Relaxed surfaces of MnCo6Al5 (Cmmm)

Miller indices refer to the conventional cell with roughly a = 4.0 Å, b = 12.1 Å, c = 5.7 Å. A slab's termination, or an adsorbate's site, needn't be the most stable one. Unless it was free, the lattice is the bulk crystal's, which may come from another functional.

A (010) slab (20 Al, 24 Co and 4 Mn atoms), relaxed in RPBE:
48
Lattice="4.0806 0 0 0 11.4529 0 0 0 24.4989" pbc="T T F"
Al 2.04 2.863 7.056
Al 2.04 8.59 7.056
Al 2.04 0 7.16
Co 0 1.435 7.2
Co 0 4.292 7.2
Al 2.04 5.726 7.16
Co 0 7.161 7.2
Co 0 10.018 7.2
Mn 0 0 9.154
Co 2.04 1.441 9.21
Al 0 2.863 9.185
Co 2.04 4.285 9.21
Mn 0 5.726 9.154
Co 2.04 7.168 9.21
Al 0 8.59 9.185
Co 2.04 10.012 9.21
Al 2.04 0 11.207
Co 0 1.429 11.231
Al 2.04 2.863 11.236
Co 0 4.297 11.231
Al 2.04 5.726 11.207
Co 0 7.156 11.231
Al 2.04 8.59 11.236
Co 0 10.024 11.231
Al 0 0 13.292
Co 2.04 1.429 13.268
Al 0 2.863 13.263
Co 2.04 4.297 13.268
Al 0 5.726 13.292
Co 2.04 7.156 13.268
Al 0 8.59 13.263
Co 2.04 10.024 13.268
Mn 2.04 0 15.345
Co 0 1.441 15.289
Al 2.04 2.863 15.314
Co 0 4.285 15.289
Mn 2.04 5.726 15.345
Co 0 7.168 15.289
Al 2.04 8.59 15.314
Co 0 10.012 15.289
Al 0 0 17.339
Co 2.04 1.435 17.299
Co 2.04 4.292 17.299
Al 0 5.726 17.339
Co 2.04 7.161 17.299
Co 2.04 10.018 17.299
Al 0 2.863 17.443
Al 0 8.59 17.443

A (010) slab with H added as an adsorbate (40 Al, 48 Co, 1 H and 8 Mn atoms), relaxed in RPBE with the first 64 atoms held:
97
Lattice="8.1611 0 0 0 11.4529 0 0 0 24.4989" pbc="T T F"
Al 2.04 2.863 5.806
Al 6.121 2.863 5.806
Al 2.04 8.59 5.806
Al 6.121 8.59 5.806
Al 2.04 0 5.91
Al 6.121 0 5.91
Co 0 1.435 5.95
Co 4.081 1.435 5.95
Co 0 4.292 5.95
Co 4.081 4.292 5.95
Al 2.04 5.726 5.91
Al 6.121 5.726 5.91
Co 0 7.161 5.95
Co 4.081 7.161 5.95
Co 0 10.018 5.95
Co 4.081 10.018 5.95
Mn 0 0 7.904
Mn 4.081 0 7.904
Al 0 2.863 7.935
Al 4.081 2.863 7.935
Mn 0 5.726 7.904
Mn 4.081 5.726 7.904
Al 0 8.59 7.935
Al 4.081 8.59 7.935
Co 2.04 1.441 7.96
Co 6.121 1.441 7.96
Co 2.04 4.285 7.96
Co 6.121 4.285 7.96
Co 2.04 7.168 7.96
Co 6.121 7.168 7.96
Co 2.04 10.012 7.96
Co 6.121 10.012 7.96
Al 2.04 0 9.957
Al 6.121 0 9.957
Co 0 1.429 9.981
Co 4.081 1.429 9.981
Al 2.04 2.863 9.986
Al 6.121 2.863 9.986
Co 0 4.297 9.981
Co 4.081 4.297 9.981
Al 2.04 5.726 9.957
Al 6.121 5.726 9.957
Co 0 7.156 9.981
Co 4.081 7.156 9.981
Al 2.04 8.59 9.986
Al 6.121 8.59 9.986
Co 0 10.024 9.981
Co 4.081 10.024 9.981
Al 0 0 12.042
Al 4.081 0 12.042
Co 2.04 1.429 12.018
Co 6.121 1.429 12.018
Al 0 2.863 12.013
Al 4.081 2.863 12.013
Co 2.04 4.297 12.018
Co 6.121 4.297 12.018
Al 0 5.726 12.042
Al 4.081 5.726 12.042
Co 2.04 7.156 12.018
Co 6.121 7.156 12.018
Al 0 8.59 12.013
Al 4.081 8.59 12.013
Co 2.04 10.024 12.018
Co 6.121 10.024 12.018
Co 4.079 1.444 14.04
Co 8.159 1.446 14.042
Al 2.039 2.863 14.037
Co 4.079 4.282 14.04
Co 8.159 4.281 14.042
Co 0 7.165 14.042
Co 4.076 7.166 14.041
Co 0 10.014 14.042
Co 4.076 10.014 14.041
Mn 2.038 0.002 14.096
Al 6.118 2.863 14.06
Mn 2.038 5.724 14.095
Mn 6.119 5.732 14.092
Al 2.038 8.59 14.069
Al 6.119 8.59 14.068
Mn 6.119 11.447 14.092
Co 6.118 1.419 16.047
Co 6.118 4.308 16.046
Al 0.007 0.008 16.095
Al 4.067 0.007 16.094
Co 2.039 1.49 16.055
Co 2.04 4.238 16.054
Al 0.007 5.719 16.095
Al 4.067 5.72 16.094
Co 2.037 7.155 16.055
Co 6.118 7.154 16.052
Co 2.037 10.024 16.055
Co 6.118 10.025 16.052
Al 4.129 2.863 16.163
Al 8.102 2.863 16.163
Al 4.08 8.59 16.193
Al 8.155 8.59 16.193
H 1.795 2.864 17.033

A (010) slab with C added as an adsorbate (40 Al, 1 C, 48 Co and 8 Mn atoms, net moment 0.9 μB), relaxed in r2SCAN with the first 48 atoms held:
97
Lattice="8.0735 0 0 0 11.2081 0 0 0 24.395" pbc="T T F"
Co 0 1.404 5.9
Co 4.037 1.404 5.9
Al 2.018 2.802 5.852
Al 6.055 2.802 5.852
Co 0 4.2 5.9
Co 4.037 4.2 5.9
Co 0 7.008 5.9
Co 4.037 7.008 5.9
Al 2.018 8.406 5.852
Al 6.055 8.406 5.852
Co 0 9.804 5.9
Co 4.037 9.804 5.9
Al 2.018 0 5.962
Al 6.055 0 5.962
Al 2.018 5.604 5.962
Al 6.055 5.604 5.962
Mn 0 0 7.882
Mn 4.037 0 7.882
Co 2.018 1.419 7.949
Co 6.055 1.419 7.949
Al 0 2.802 7.905
Al 4.037 2.802 7.905
Co 2.018 4.185 7.949
Co 6.055 4.185 7.949
Mn 0 5.604 7.882
Mn 4.037 5.604 7.882
Co 2.018 7.023 7.949
Co 6.055 7.023 7.949
Al 0 8.406 7.905
Al 4.037 8.406 7.905
Co 2.018 9.789 7.949
Co 6.055 9.789 7.949
Al 2.018 0 9.931
Al 6.055 0 9.931
Co 0 1.402 9.934
Co 4.037 1.402 9.934
Co 0 4.202 9.934
Co 4.037 4.202 9.934
Al 2.018 5.604 9.931
Al 6.055 5.604 9.931
Co 0 7.006 9.934
Co 4.037 7.006 9.934
Co 0 9.806 9.934
Co 4.037 9.806 9.934
Al 2.018 2.802 9.961
Al 6.055 2.802 9.961
Al 2.018 8.406 9.961
Al 6.055 8.406 9.961
Co 2.018 1.393 11.937
Al 4.038 2.806 11.937
Al 8.072 2.806 11.937
Al 4.038 8.402 11.937
Al 8.072 8.402 11.937
Co 2.018 9.816 11.937
Al 4.044 0 11.96
Al 8.066 0 11.96
Co 6.055 1.406 11.958
Co 2.018 4.217 11.966
Co 6.055 4.202 11.971
Al 4.043 5.604 11.99
Al 8.067 5.604 11.99
Co 2.018 6.991 11.966
Co 6.055 7.007 11.971
Co 6.055 9.803 11.958
Co 4.046 1.409 13.946
Co 8.064 1.409 13.946
Al 2.018 2.756 13.91
Al 2.018 8.452 13.909
Co 4.046 9.799 13.946
Co 8.064 9.799 13.946
Mn 2.018 0 13.985
Mn 6.055 0 13.991
Al 6.055 2.801 14
Co 0.008 4.166 13.991
Co 4.029 4.166 13.991
Mn 2.018 5.604 14.032
Mn 6.055 5.604 14.027
Co 0.008 7.042 13.991
Co 4.029 7.042 13.991
Al 6.055 8.407 14
Al 0.011 0 15.949
Al 4.026 0 15.949
Co 2.018 1.38 15.961
Co 6.055 1.364 15.978
Co 2.018 3.933 15.959
Co 6.055 4.205 16.02
Al 4.043 5.604 15.991
Al 8.067 5.604 15.991
Co 6.055 7.003 16.02
Co 2.018 7.276 15.958
Co 2.018 9.829 15.962
Co 6.055 9.845 15.978
Al 4.088 2.757 16.091
Al 8.023 2.757 16.091
Al 4.088 8.451 16.091
Al 8.022 8.451 16.091
C 2.018 5.604 16.36

A (010) slab with C added as an adsorbate (40 Al, 1 C, 48 Co and 8 Mn atoms), relaxed in r2SCAN with the first 48 atoms held:
97
Lattice="8.0735 0 0 0 11.2081 0 0 0 24.395" pbc="T T F"
Co 0 1.404 5.9
Co 4.037 1.404 5.9
Al 2.018 2.802 5.852
Al 6.055 2.802 5.852
Co 0 4.2 5.9
Co 4.037 4.2 5.9
Co 0 7.008 5.9
Co 4.037 7.008 5.9
Al 2.018 8.406 5.852
Al 6.055 8.406 5.852
Co 0 9.804 5.9
Co 4.037 9.804 5.9
Al 2.018 0 5.962
Al 6.055 0 5.962
Al 2.018 5.604 5.962
Al 6.055 5.604 5.962
Mn 0 0 7.882
Mn 4.037 0 7.882
Co 2.018 1.419 7.949
Co 6.055 1.419 7.949
Al 0 2.802 7.905
Al 4.037 2.802 7.905
Co 2.018 4.185 7.949
Co 6.055 4.185 7.949
Mn 0 5.604 7.882
Mn 4.037 5.604 7.882
Co 2.018 7.023 7.949
Co 6.055 7.023 7.949
Al 0 8.406 7.905
Al 4.037 8.406 7.905
Co 2.018 9.789 7.949
Co 6.055 9.789 7.949
Al 2.018 0 9.931
Al 6.055 0 9.931
Co 0 1.402 9.934
Co 4.037 1.402 9.934
Co 0 4.202 9.934
Co 4.037 4.202 9.934
Al 2.018 5.604 9.931
Al 6.055 5.604 9.931
Co 0 7.006 9.934
Co 4.037 7.006 9.934
Co 0 9.806 9.934
Co 4.037 9.806 9.934
Al 2.018 2.802 9.961
Al 6.055 2.802 9.961
Al 2.018 8.406 9.961
Al 6.055 8.406 9.961
Co 2.018 1.41 11.949
Al 4.041 2.802 11.938
Al 8.069 2.802 11.938
Co 2.018 4.194 11.949
Co 2.018 6.999 11.949
Al 4.038 8.406 11.941
Al 8.071 8.406 11.941
Co 2.018 9.814 11.949
Co 6.055 1.4 11.965
Co 6.055 4.204 11.965
Al 4.041 5.606 11.973
Al 8.068 5.606 11.973
Co 6.055 7.008 11.968
Co 6.055 9.805 11.968
Al 4.041 11.207 11.973
Al 8.068 11.207 11.973
Al 2.018 8.407 13.913
Mn 2.018 0.036 13.961
Mn 6.054 0.002 14.018
Co 4.041 1.42 13.959
Co 8.068 1.419 13.959
Al 2.017 2.803 13.996
Al 6.054 2.802 13.996
Co 4.042 4.185 13.959
Co 8.067 4.185 13.959
Mn 2.017 5.57 13.961
Mn 6.054 5.603 14.018
Co 0.01 7.033 13.984
Co 4.025 7.032 13.983
Al 6.054 8.407 13.992
Co 0.01 9.78 13.983
Co 4.025 9.78 13.983
Co 2.017 1.396 16.004
Co 6.054 1.409 16.007
Co 2.017 4.21 16.003
Co 6.054 4.197 16.005
Al 0 5.61 15.965
Al 4.034 5.61 15.965
Co 2.016 7.036 15.954
Co 6.053 7.004 16
Co 2.019 9.778 15.952
Co 6.054 9.809 16
Al 0 11.203 15.964
Al 4.034 11.204 15.964
Al 0.003 2.803 16.055
Al 4.031 2.803 16.055
Al 4.083 8.406 16.124
Al 8.025 8.407 16.124
C 2.018 8.408 16.995

A (010) slab with CH3 added as an adsorbate (40 Al, 1 C, 48 Co, 3 H and 8 Mn atoms), relaxed in r2SCAN with the first 48 atoms held:
100
Lattice="8.0735 0 0 0 11.2081 0 0 0 24.395" pbc="T T F"
Co 0 1.404 5.9
Co 4.037 1.404 5.9
Al 2.018 2.802 5.852
Al 6.055 2.802 5.852
Co 0 4.2 5.9
Co 4.037 4.2 5.9
Co 0 7.008 5.9
Co 4.037 7.008 5.9
Al 2.018 8.406 5.852
Al 6.055 8.406 5.852
Co 0 9.804 5.9
Co 4.037 9.804 5.9
Al 2.018 0 5.962
Al 6.055 0 5.962
Al 2.018 5.604 5.962
Al 6.055 5.604 5.962
Mn 0 0 7.882
Mn 4.037 0 7.882
Co 2.018 1.419 7.949
Co 6.055 1.419 7.949
Al 0 2.802 7.905
Al 4.037 2.802 7.905
Co 2.018 4.185 7.949
Co 6.055 4.185 7.949
Mn 0 5.604 7.882
Mn 4.037 5.604 7.882
Co 2.018 7.023 7.949
Co 6.055 7.023 7.949
Al 0 8.406 7.905
Al 4.037 8.406 7.905
Co 2.018 9.789 7.949
Co 6.055 9.789 7.949
Al 2.018 0 9.931
Al 6.055 0 9.931
Co 0 1.402 9.934
Co 4.037 1.402 9.934
Co 0 4.202 9.934
Co 4.037 4.202 9.934
Al 2.018 5.604 9.931
Al 6.055 5.604 9.931
Co 0 7.006 9.934
Co 4.037 7.006 9.934
Co 0 9.806 9.934
Co 4.037 9.806 9.934
Al 2.018 2.802 9.961
Al 6.055 2.802 9.961
Al 2.018 8.406 9.961
Al 6.055 8.406 9.961
Al 0.002 2.802 11.933
Al 4.034 2.802 11.934
Al 0 8.406 11.934
Al 4.036 8.406 11.929
Al 4.037 0.003 11.962
Al 8.073 -0.001 11.966
Co 2.017 1.395 11.969
Co 6.056 1.404 11.961
Co 2.017 4.209 11.969
Co 6.056 4.2 11.961
Al 4.037 5.601 11.962
Al 8.073 5.605 11.966
Co 2.019 7.002 11.963
Co 6.054 7.004 11.963
Co 2.019 9.81 11.963
Co 6.054 9.808 11.963
Co 0.002 1.419 13.947
Co 4.033 1.419 13.949
Co 0.002 4.185 13.947
Co 4.033 4.185 13.949
Co 4.035 7.021 13.945
Co 4.035 9.791 13.945
Mn 6.054 0.008 14.003
Al 2.018 2.802 13.991
Al 6.055 2.802 13.993
Mn 2.018 5.612 14.023
Mn 6.054 5.596 14.003
Co 0 7.029 13.961
Al 2.019 8.406 13.972
Al 6.053 8.406 13.973
Co 0 9.783 13.961
Mn 2.018 11.2 14.023
Al 0.013 0.006 15.929
Al 4.013 0.001 15.938
Al 0.013 5.598 15.929
Al 4.014 5.603 15.938
Co 2.015 1.412 16
Co 6.052 1.394 15.996
Al 4.04 2.802 16.045
Al 8.061 2.802 16.045
Co 2.015 4.192 15.999
Co 6.052 4.21 15.996
Co 6.048 6.982 15.987
Co 2.023 7.07 16.032
Al 4.105 8.406 15.968
Al 8.018 8.406 16.006
Co 2.024 9.742 16.032
Co 6.048 9.83 15.987
C 1.452 8.405 17.632
H 2.012 7.52 18.005
H 2.013 9.29 18.004
H 0.51 8.405 18.197
